Relaxed structures: amorphous Ti55Nb35Co10

A learned potential made each cell by melting and quenching, and DFT then relaxed it at 0 K.

A cell of the glass, with its volume free (Co10Nb34Ti54), relaxed in r2SCAN:
98
Lattice="11.8162 0 0 0 11.8162 0 0 0 11.8162" pbc="T T T"
Ti 8.25 8.334 0.214
Nb 7.827 0.696 0.525
Ti 9.372 6.006 0.489
Nb 5.692 7.796 0.494
Ti 8.814 3.459 0.579
Nb 1.38 2.408 0.902
Nb 0.112 6.653 0.96
Ti 3.217 7.242 1.074
Nb 1.493 9.241 1.149
Ti 0.293 11.463 1.087
Ti 5.201 0.64 1.199
Ti 1.994 4.852 1.316
Ti 9.314 10.532 1.378
Ti 10.458 1.609 1.606
Nb 4.097 2.954 1.558
Ti 6.733 5.466 1.571
Ti 3.998 9.98 1.612
Ti 2.599 0.627 2.626
Nb 6.6 10.227 2.597
Nb 6.669 3.05 2.723
Ti 11.003 8.706 2.674
Nb 11.47 4.187 2.824
Ti 4.214 5.401 2.936
Ti 8.087 7.381 2.877
Ti 7.968 0.605 3.293
Nb 8.853 4.552 3.267
Ti 1.482 6.516 3.372
Ti 5.237 7.897 3.355
Co 0.501 1.425 3.472
Co 3.002 8.251 3.568
Ti 10.838 11.376 3.595
Nb 2.249 3.538 3.848
Ti 5.142 1.181 3.904
Ti 1.44 10.178 4.059
Ti 4.133 10.604 4.12
Nb 8.706 9.496 4.181
Ti 10.546 6.66 4.274
Ti 9.849 2.199 4.353
Ti 6.644 5.504 4.768
Ti 4.582 3.437 5.076
Nb 2.549 1.044 5.517
Co 8.552 6.951 5.453
Ti 7.321 2.423 5.618
Nb 3.59 5.906 5.64
Nb 6.47 11.194 5.564
Ti 0.242 2.706 5.669
Nb 6.492 8.35 5.678
Ti 10.81 9.315 5.737
Co 11.699 0.31 5.779
Nb 0.589 5.193 5.84
Ti 1.09 7.801 5.809
Ti 3.684 8.639 5.85
Nb 9.242 11.691 5.817
Ti 9.343 4.415 6.152
Co 3.859 11.052 6.423
Co 5.817 4.379 6.763
Nb 1.365 10.446 6.966
Nb 5.035 1.59 7.246
Ti 10.327 6.67 7.158
Nb 2.662 3.412 7.348
Nb 8.362 9.183 7.335
Nb 9.814 2.099 7.478
Co 5.072 7.114 7.493
Ti 7.372 6.168 7.592
Nb 7.613 0.364 7.89
Nb 0.79 1.25 8.014
Ti 2.069 6.259 7.992
Ti 5.533 10.33 8.096
Ti 7.039 3.21 8.449
Ti 11.736 3.886 8.428
Nb 3.134 8.819 8.445
Nb 11.668 8.623 8.492
Ti 10.475 11.172 8.464
Ti 3.208 0.184 8.714
Ti 4.597 5.059 8.72
Nb 9.216 4.507 9.442
Ti 9.077 7.499 9.535
Ti 6.316 8.176 9.458
Ti 11.495 6.225 9.72
Nb 5.801 0.65 9.954
Co 1.722 2.293 10.007
Nb 8.365 10.303 9.979
Nb 8.811 1.632 10.077
Co 4.141 6.992 10.064
Nb 1.089 10.591 10.072
Ti 4.014 2.629 10.156
Ti 2.082 4.703 10.301
Nb 7.074 5.669 10.531
Ti 1.76 7.627 10.629
Ti 11.464 1.468 10.655
Nb 3.838 9.673 10.736
Co 10.314 11.461 11.199
Ti 10.969 8.935 11.307
Ti 6.44 2.983 11.431
Ti 2.764 0.343 11.533
Ti 11.326 4.144 11.539
Ti 4.564 5.163 11.594
Ti 6.29 10.324 11.647

A cell of the glass, with its volume free (Co10Nb36Ti56), relaxed in r2SCAN:
102
Lattice="11.9845 0 0 0 11.9845 0 0 0 11.9845" pbc="T T T"
Co 3.689 10.24 0.149
Ti 5.865 3.61 0.233
Ti 2.509 8.328 0.495
Nb 2.848 0.615 0.555
Ti 9.872 6.805 0.647
Co 9.793 11.126 0.615
Nb 6.737 6.225 0.739
Ti 1.039 5.712 0.791
Nb 11.598 3.443 0.87
Ti 0.032 0.525 1.022
Ti 2.627 3.346 1.034
Ti 8.778 4.212 1.042
Ti 5.605 9.107 1.154
Ti 8.403 8.868 1.407
Ti 11.263 9.369 1.535
Ti 7.266 11.475 1.664
Ti 9.545 1.312 1.828
Co 7.356 2.148 1.845
Nb 3.733 6.099 1.766
Ti 1.804 10.528 2.097
Nb 4.985 1.832 2.366
Ti 1.034 7.417 2.653
Nb 4.557 11.329 2.709
Ti 6.505 4.337 2.862
Nb 8.238 6.37 3.014
Nb 10.955 5.495 3.076
Nb 2.232 1.532 3.207
Ti 9.516 10.876 3.239
Nb 11.53 2.443 3.326
Ti 3.539 8.914 3.295
Nb 1.477 4.534 3.464
Ti 4.044 4.119 3.64
Nb 6.886 9.536 3.644
Ti 5.586 6.968 3.667
Ti 8.96 3.418 3.773
Nb 0.041 11.796 3.766
Ti 9.899 8.178 3.922
Nb 7.372 0.896 4.056
Nb 0.401 9.106 4.406
Nb 2.916 6.691 4.709
Co 4.086 1.3 4.815
Co 7.147 5.02 5.207
Nb 2.552 11.076 5.185
Ti 5.737 2.925 5.331
Ti 5.353 11.293 5.364
Nb 9.895 1.081 5.491
Nb 9.468 5.814 5.549
Nb 11.351 3.644 5.662
Nb 0.302 6.371 5.716
Nb 8.722 10.402 5.713
Ti 4.655 8.526 5.769
Ti 7.421 7.832 5.871
Ti 1.273 1.548 5.956
Nb 2.853 3.969 5.993
Ti 11.602 11.003 6.267
Nb 5.258 5.734 6.378
Ti 8.514 3.347 6.483
Ti 7.158 0.896 6.7
Ti 1.657 8.854 6.688
Nb 10.257 8.074 6.988
Co 6.506 10.153 7.079
Ti 3.982 1.238 7.343
Nb 2.999 6.783 7.601
Ti 4.159 10.222 7.749
Ti 1.003 4.191 7.895
Nb 11.319 1.629 7.989
Ti 6.318 3.416 7.966
Ti 10.409 4.8 8.033
Ti 7.894 6.101 7.978
Ti 9.171 11.394 8.065
Nb 1.562 11.452 8.086
Co 2.126 2.025 8.392
Ti 5.576 7.726 8.435
Ti 0.392 7.011 8.51
Ti 8.011 9.035 8.522
Nb 3.655 4.228 8.554
Nb 11.456 9.798 8.818
Ti 8.635 1.911 8.851
Nb 6.206 0.202 9.089
Co 9.929 7.174 9.44
Ti 2.566 8.907 9.601
Ti 5.749 5.254 9.942
Nb 3.479 11.701 9.88
Co 6.432 2.587 10.107
Nb 8.35 4.622 10.281
Ti 2.318 6.178 10.326
Ti 5.6 9.79 10.337
Nb 10.532 0.1 10.377
Ti 1.135 1.255 10.402
Ti 10.546 2.879 10.383
Ti 3.966 2.383 10.455
Ti 1.252 3.783 10.592
Ti 11.1 5.505 10.599
Nb 7.508 7.554 10.647
Ti 9.947 9.127 10.903
Ti 7.97 10.932 10.995
Ti 4.603 7.417 11.142
Ti 0.253 7.896 11.214
Ti 0.915 10.573 11.307
Ti 8.079 1.749 11.515
Co 3.843 4.85 11.54
Nb 5.556 0.363 11.854

A cell of the glass, with its volume free (Co10Nb34Ti54), relaxed in r2SCAN:
98
Lattice="11.8221 0 0 0 11.8221 0 0 0 11.8221" pbc="T T T"
Ti 9.677 2.63 0.05
Ti 5.349 3.491 0.2
Ti 9.717 9.768 0.234
Ti 6.956 10.18 0.204
Ti 0.693 2.721 0.365
Nb 7.969 7.403 0.637
Nb 4.587 6.38 0.874
Nb 7.54 4.809 1.037
Ti 11.201 0.28 1.144
Ti 10.244 5.129 1.113
Ti 2.443 8.316 1.398
Co 8.9 11.787 1.358
Ti 7.44 1.971 1.458
Ti 1.133 5.677 1.451
Nb 3.863 10.976 1.743
Nb 11.012 7.798 1.769
Nb 5.636 8.944 1.884
Co 1.061 10.183 1.873
Nb 2.914 3.64 2.057
Ti 4.763 1.615 2.229
Ti 1.752 0.957 2.373
Ti 11.295 2.785 2.577
Ti 8.489 9.173 2.757
Ti 6.835 11.433 2.783
Nb 5.904 4.201 2.901
Ti 10.978 10.289 3.211
Ti 3.288 6.119 3.294
Ti 8.761 6.281 3.302
Ti 6.194 6.853 3.319
Ti 9.209 0.819 3.606
Ti 8.82 3.68 3.592
Ti 11.483 5.351 3.915
Ti 1.078 7.879 3.88
Ti 3.931 8.666 3.891
Co 4.878 11.105 4
Ti 2.037 10.579 4.208
Nb 6.616 2.008 4.351
Ti 1.554 3.052 4.464
Ti 11.776 0.658 4.705
Ti 3.662 1.133 4.735
Nb 10.248 7.925 4.692
Ti 6.513 9.295 4.716
Co 10.708 2.826 4.847
Nb 4.262 4.044 5.005
Co 7.865 7.501 5.435
Ti 9.248 10.512 5.447
Ti 6.866 4.9 5.519
Nb 2.259 5.616 5.734
Ti 5.059 7.112 5.918
Ti 6.734 11.793 5.931
Ti 9.397 5.238 5.992
Nb 2.426 8.631 6.22
Nb 8.686 2.227 6.282
Nb 11.772 9.837 6.369
Ti 0.102 6.688 6.478
Nb 4.374 10.506 6.516
Nb 1.981 0.135 6.713
Ti 5.237 2.277 6.832
Nb 11.778 3.781 6.839
Nb 2.652 2.92 7.09
Nb 7.201 9.409 7.295
Nb 11.26 0.961 7.386
Ti 9.665 8.124 7.436
Ti 4.542 5.271 7.749
Ti 7.33 6.611 7.901
Co 2.801 7.032 7.956
Ti 8.871 11.609 7.971
Ti 7.158 4.029 8.2
Ti 10.135 5.545 8.363
Nb 6.797 1.29 8.581
Ti 1.655 5.186 8.64
Ti 4.96 8.24 8.628
Ti 0.555 8.021 8.692
Ti 2.655 9.803 8.807
Ti 3.744 0.509 8.891
Nb 9.588 2.662 8.881
Co 0.842 11.183 8.887
Nb 1.402 2.254 9.315
Nb 10.512 10.011 9.285
Ti 5.961 10.661 9.333
Nb 4.547 3.063 9.421
Ti 7.957 8.666 9.846
Ti 11.137 0.748 10.315
Nb 11.424 4.418 10.345
Ti 5.779 5.743 10.324
Ti 8.559 4.986 10.442
Ti 2.922 7.322 10.411
Co 7.259 2.878 10.643
Nb 8.395 0.304 10.744
Nb 10.305 7.328 10.671
Co 5.81 8.115 10.929
Nb 2.825 4.637 11.2
Co 0.735 6.633 11.25
Nb 0.686 9.249 11.219
Nb 4.036 9.739 11.165
Ti 5.543 0.713 11.345
Nb 1.858 11.554 11.339
Nb 3.154 1.866 11.656

A cell of the glass, with its volume free (Co10Nb36Ti56), relaxed in r2SCAN:
102
Lattice="11.984 0 0 0 11.984 0 0 0 11.984" pbc="T T T"
Nb 5.433 7.821 0.191
Co 8.889 4.77 0.408
Ti 2.518 7.125 0.509
Ti 11.971 11.149 0.549
Nb 11.488 6.637 0.555
Ti 2.977 9.918 0.585
Nb 4.293 0.759 0.991
Ti 1.607 1.747 1.135
Ti 6.573 5.288 1.248
Nb 3.598 3.812 1.329
Nb 11.269 3.796 1.536
Ti 9.175 11.47 1.586
Ti 9.83 8.632 1.734
Ti 5.758 10.316 1.685
Nb 10.863 1.367 1.775
Ti 0.785 8.859 1.994
Nb 8.236 2.784 2.122
Ti 1.408 5.448 2.349
Nb 7.044 7.782 2.359
Ti 9.187 5.638 2.599
Ti 4.423 6.227 2.578
Nb 6.56 0.789 2.819
Ti 2.151 11.346 2.801
Ti 5.403 3.3 2.923
Nb 3.681 8.774 2.966
Co 3.332 1.619 3.117
Ti 11.359 7.07 3.587
Ti 7.95 10.313 3.663
Ti 11.597 11.543 3.68
Ti 1.126 2.218 3.829
Co 10.451 9.414 3.838
Co 2.043 7.185 3.851
Ti 4.601 11.363 4.028
Ti 10.297 2.986 4.102
Ti 3.019 4.369 4.205
Ti 6.711 5.709 4.249
Nb 9.132 0.655 4.354
Nb 7.307 3.064 4.727
Ti 0.128 4.761 4.729
Ti 8.646 7.805 4.686
Ti 5.888 9.058 4.761
Ti 0.772 9.268 4.814
Ti 4.394 1.824 5.211
Ti 4.42 6.977 5.541
Nb 9.351 5.237 5.609
Nb 2.118 0.167 5.674
Ti 3.194 9.52 5.784
Ti 6.981 11.599 5.844
Ti 10.103 10.343 5.927
Nb 1.81 6.356 6.144
Nb 4.791 4.31 6.17
Ti 11.622 1.001 6.255
Ti 10.791 7.745 6.341
Ti 1.904 3.151 6.38
Co 6.767 6.911 6.408
Nb 9.105 2.334 6.603
Co 11.442 3.353 6.569
Co 0.445 10.642 6.801
Nb 7.716 9.21 6.988
Ti 6.37 1.754 7.217
Ti 7.207 4.495 7.21
Ti 4.511 11.73 7.156
Ti 11.539 5.555 7.539
Co 3.696 2.173 7.723
Co 3.173 7.584 7.685
Ti 5.096 9.095 7.698
Nb 9.256 11.882 7.779
Ti 0.881 8.507 7.888
Ti 8.71 6.719 7.959
Ti 1.817 1.041 8.419
Ti 5.37 6.335 8.378
Nb 9.474 4.141 8.588
Nb 3.043 4.875 8.612
Nb 2.754 10.406 8.621
Ti 10.726 1.706 8.936
Ti 0.768 3.616 8.956
Nb 5.393 3.578 9.089
Ti 9.484 9.46 9.086
Ti 7.041 11.097 9.078
Ti 11.947 11.007 9.178
Nb 7.788 2.016 9.459
Nb 10.825 7.413 9.67
Nb 6.85 8.14 9.664
Nb 1.224 6.433 9.76
Nb 4.913 0.857 9.852
Ti 3.595 7.999 9.982
Nb 7.394 5.047 10.361
Nb 3.132 2.596 10.733
Ti 10.795 4.766 10.71
Nb 4.995 10.326 10.759
Ti 9.666 11.779 10.766
Nb 0.952 8.976 10.943
Nb 0.187 1.903 11.001
Ti 2.251 11.901 10.95
Ti 4.517 5.38 11.105
Ti 9.254 2.424 11.606
Co 10.515 9.421 11.573
Ti 1.473 4.492 11.655
Ti 8.689 7.109 11.71
Nb 7.824 9.7 11.748
Nb 7.045 0.354 11.841
Nb 6.126 2.898 11.97

A cell of the glass, with its volume free (Co10Nb34Ti54), relaxed in r2SCAN:
98
Lattice="11.8055 0 0 0 11.8055 0 0 0 11.8055" pbc="T T T"
Ti 9.432 5.061 0.075
Ti 7.527 3.092 0.372
Ti 9.925 9.619 0.44
Nb 7.212 10.224 0.488
Ti 2.675 11.486 0.601
Nb 8.592 0.47 0.712
Ti 5.734 7.758 0.7
Ti 5.517 1.008 0.761
Co 4.993 4.583 0.94
Nb 11.59 6.77 0.908
Ti 10.35 2.435 0.987
Nb 3.243 2.784 1.069
Ti 2.466 5.598 1.083
Ti 2.685 8.241 1.512
Ti 4.718 10.084 1.631
Ti 11.499 11.523 1.603
Nb 8.983 7.343 1.695
Ti 0.467 4.08 2.025
Ti 7.017 5.47 1.955
Co 1.195 1.436 2.333
Ti 11.545 8.877 2.526
Ti 5.402 2.917 2.817
Ti 9.502 4.347 2.806
Nb 4.594 6.412 2.946
Ti 8.033 2.016 2.986
Ti 7.038 8.643 2.965
Ti 9.066 10.708 3.111
Nb 3.819 0.77 3.227
Nb 2.077 10.393 3.187
Nb 6.394 11.643 3.163
Ti 10.677 1.721 3.555
Nb 1.901 6.828 3.564
Ti 2.892 4.059 3.731
Co 8.325 6.072 3.971
Ti 10.893 6.361 4.103
Nb 4.486 8.964 4.141
Ti 11.526 11.192 4.473
Ti 1.676 1.56 4.636
Ti 6.603 4.369 4.581
Nb 0.114 3.96 4.793
Nb 9.28 8.392 4.853
Co 8.985 0.587 4.976
Ti 0.313 8.78 5.047
Nb 6.632 7.119 5.336
Nb 9.138 3.232 5.428
Ti 7.195 10.078 5.382
Ti 6.801 1.287 5.475
Co 2.181 11.054 5.529
Ti 4.358 2.571 5.585
Nb 4.206 5.891 5.681
Ti 4.566 11.267 5.749
Ti 1.514 6.215 6.061
Ti 2.694 8.731 6.143
Ti 11.364 1.408 6.419
Ti 8.827 5.774 6.453
Nb 9.701 10.578 6.637
Ti 1.692 3.54 6.739
Co 11.134 5.369 6.7
Ti 5.28 8.548 7.01
Nb 6.827 3.573 7.159
Nb 10.896 7.768 7.211
Ti 2.567 0.95 7.313
Ti 0.645 10.599 7.28
Ti 8.635 1.245 7.684
Nb 8.116 8.369 7.709
Nb 5.267 1.235 7.924
Ti 10.468 3.547 7.915
Nb 6.69 10.781 7.991
Nb 3.96 3.762 8.147
Nb 6.329 6.059 8.208
Ti 3.579 10.285 8.235
Nb 3.499 6.645 8.312
Co 10.971 0.391 8.519
Ti 0.825 5.6 8.728
Ti 1.397 8.383 8.764
Ti 0.803 2.204 9.096
Ti 9.75 6.118 9.133
Ti 10.813 9.603 9.34
Ti 8.148 3.856 9.515
Ti 5.854 8.305 9.731
Ti 8.725 10.974 9.836
Nb 1.564 11.219 9.81
Nb 6.927 1.14 10.139
Nb 3.497 1.412 10.21
Nb 9.824 1.931 10.232
Co 11.31 7.425 10.285
Nb 5.416 3.436 10.404
Ti 2.491 4.123 10.453
Nb 8.555 8.116 10.524
Ti 4.991 10.913 10.603
Nb 11.603 4.399 10.839
Ti 4.418 6.075 10.841
Co 1.814 6.783 10.814
Nb 3.343 8.839 10.817
Ti 7.064 5.854 10.947
Co 11.125 11.751 11.054
Nb 1 1.816 11.711
Ti 0.777 9.302 11.678

A cell of the glass, with its volume free (Co10Nb36Ti56), relaxed in r2SCAN:
102
Lattice="11.9868 0 0 0 11.9868 0 0 0 11.9868" pbc="T T T"
Ti 8.511 5.996 0.22
Nb 3.402 2.539 0.318
Ti 10.408 0.761 0.515
Ti 0.957 7.688 0.484
Ti 7.1 11.194 0.453
Nb 4.083 11.366 0.536
Nb 7.857 1.711 0.932
Ti 11.743 5.134 1.148
Ti 6.19 3.981 1.205
Ti 11.105 9.946 1.167
Co 1.628 10.412 1.205
Nb 8.238 8.73 1.32
Ti 3.391 5.722 1.382
Ti 5.862 6.994 1.446
Ti 9.286 3.729 1.795
Ti 3.266 8.605 1.869
Co 9.273 11.207 1.901
Ti 2.402 1.207 2.102
Co 11.398 2.577 2.051
Ti 5.327 1.093 2.174
Ti 10.541 7.248 2.188
Nb 5.663 9.828 2.341
Ti 1.594 3.737 2.427
Ti 0.147 0.137 2.795
Co 5.85 5.373 3.112
Ti 8.173 5.938 3.057
Nb 1.359 6.636 3.1
Nb 0.557 9.304 3.242
Ti 9.486 1.282 3.303
Ti 3.15 11.017 3.385
Ti 4.298 3.572 3.477
Co 9.388 8.834 3.533
Ti 7.523 11.206 3.558
Nb 6.966 2.699 3.683
Nb 11.141 4.927 3.838
Ti 4.132 6.723 3.986
Nb 7.097 8.029 4.247
Ti 0.032 2.402 4.439
Ti 10.411 10.837 4.353
Co 4.68 9.404 4.453
Nb 2.739 1.688 4.721
Nb 5.245 0.487 4.943
Ti 11.359 7.477 4.939
Nb 8.898 3.511 5.016
Nb 2.376 8.822 5.021
Ti 1.775 4.359 5.165
Ti 6.504 5.43 5.375
Co 10.594 1.09 5.545
Nb 1.079 11.652 5.571
Ti 9.045 6.411 5.793
Nb 8.077 0.533 5.878
Ti 9.184 9.312 6.06
Ti 6.391 10.035 6.082
Ti 11.106 4.29 6.422
Nb 4.01 4.614 6.387
Ti 6.188 2.834 6.469
Nb 4.651 7.679 6.549
Nb 1.747 6.763 6.608
Nb 3.721 10.86 6.603
Nb 0.135 9.279 6.803
Nb 3.281 1.713 7.261
Ti 0.488 1.967 7.307
Ti 8.468 4.361 7.589
Ti 7.423 7.783 7.594
Nb 10.671 11.398 7.552
Ti 9.552 1.939 7.658
Nb 11.017 6.553 7.754
Ti 5.839 0.395 7.884
Ti 5.978 5.361 8.099
Ti 2.551 9.112 8.189
Nb 8.001 10.614 8.227
Nb 1.787 4.544 8.261
Nb 1.374 11.613 8.55
Co 7.093 2.577 8.589
Ti 9.987 8.787 8.728
Nb 5.345 9.318 8.679
Ti 4.639 3.057 8.946
Nb 11.293 3.675 9.047
Nb 3.598 6.606 9.039
Nb 8.792 6.113 9.456
Ti 0.959 7.367 9.578
Nb 3.89 11.762 9.733
Ti 2.057 2.142 9.759
Ti 8.047 0.86 9.934
Ti 11.28 0.889 9.852
Ti 0.03 9.983 10.343
Co 6.309 11.102 10.253
Ti 7.087 3.965 10.457
Ti 6.124 6.622 10.51
Nb 7.698 8.634 10.478
Ti 11.109 5.567 10.765
Ti 9.405 10.697 10.887
Ti 9.594 3.1 10.951
Ti 2.567 9.392 11.004
Ti 4.514 4.622 11.095
Ti 1.842 5.07 11.105
Nb 5.716 1.651 11.172
Nb 10.34 8.012 11.389
Ti 1.342 0.11 11.638
Co 3.419 7.134 11.558
Ti 5.201 9.063 11.597
Nb 0.39 2.763 11.793
